Crystal record: KLaBaF6 (P3)

KLaBaF6 was derived from CsLaPbF6 (P3; itself a constructed crystal) by replacing Cs by K, then replacing Pb by Ba.

How was it computed?
Structure relaxed by PBEsol in our DFT code. Also run on that structure: the hybrid RS-DDH (our DFT code) and LDA (GPAW). Relaxed separately: the hybrid HSE06 (our DFT code).

Computing times, on virtual CPUs of a shared Intel Xeon server
Method | k-points | One run
PBEsol (our DFT code) | 4×4×6 | 46 s on 1 CPU
LDA (GPAW) | 4×4×6 | not given
r2SCAN (our DFT code) | 4×4×6 | 30 s on 1 CPU
RS-DDH (our DFT code) | 2×2×4 | 66 s on 1 CPU
HSE06 (our DFT code) | 3×3×4 | 1.7 min on 1 CPU
One run is the wall time to compute the 9-atom cell from scratch, at fixed geometry with those k-points, plus any analysis of its bands, orbitals and charges, which differs between methods. One run of RS-DDH (our DFT code) leaves out the run for its permittivity. Semilocal runs correct the energies, forces and stresses of HSE06 (our DFT code) for a coarse k-mesh, and a single run's time leaves them out.

RS-DDH is a range-separated dielectric-dependent hybrid on PBE, with a quarter of exact exchange within the Thomas-Fermi range and a share 1/ε∞ beyond it. By the cell's electronic permittivity in r2SCAN, 1/ε∞ is 41.5%. The HSE06 k-mesh is coarse, which can put its gap about 0.05 eV off.

Where are the atoms?
data_KLaBaF6
_symmetry_space_group_name_H-M 'P3'
_symmetry_Int_Tables_number 143
_cell_length_a 6.599
_cell_length_b 6.599
_cell_length_c 3.832
_cell_angle_alpha 90
_cell_angle_beta 90
_cell_angle_gamma 120
loop_
_atom_site_label
_atom_site_fract_x
_atom_site_fract_y
_atom_site_fract_z
F1 0.0531 0.3684 0.4551
F2 0.4239 0.3222 0.9565
K1 0 0 0.0126
La1 0.6667 0.3333 0.4576
Ba1 0.3333 0.6667 0.9527

What is known of its stability?
At 0 K, PBEsol finds a vibration that is very soft or unstable, though PBEsol in the program VASP finds no imaginary vibration at the zone centre. Local-orbital PBEsol+D3(BJ) in the program SIESTA and r2SCAN in our DFT code relax the crystal into a higher symmetry, or very nearly so.

What does the calculation predict?
Property | Method and value
Band gap (eV) | PBEsol gives 6.58, HSE06 gives 9.06, RS-DDH gives 11.53, LDA gives 6.57
Formation energy (eV/atom) | PBEsol gives −3.791, HSE06 gives −3.934
Volume per atom (Å³) | PBEsol gives 16.06, HSE06 gives 16.66
Bulk modulus (GPa) | HSE06 gives 50
Harmonic-mean electron mass (m_e) | HSE06 gives 0.638, LDA gives 1.686
Long-wavelength refractive index | PBEsol gives 1.60
Shear modulus (GPa) | HSE06 gives 28
Debye temperature from elasticity (K) | HSE06 gives 316

In PBEsol the valence edge is mainly F p; the conduction edge is mainly La f.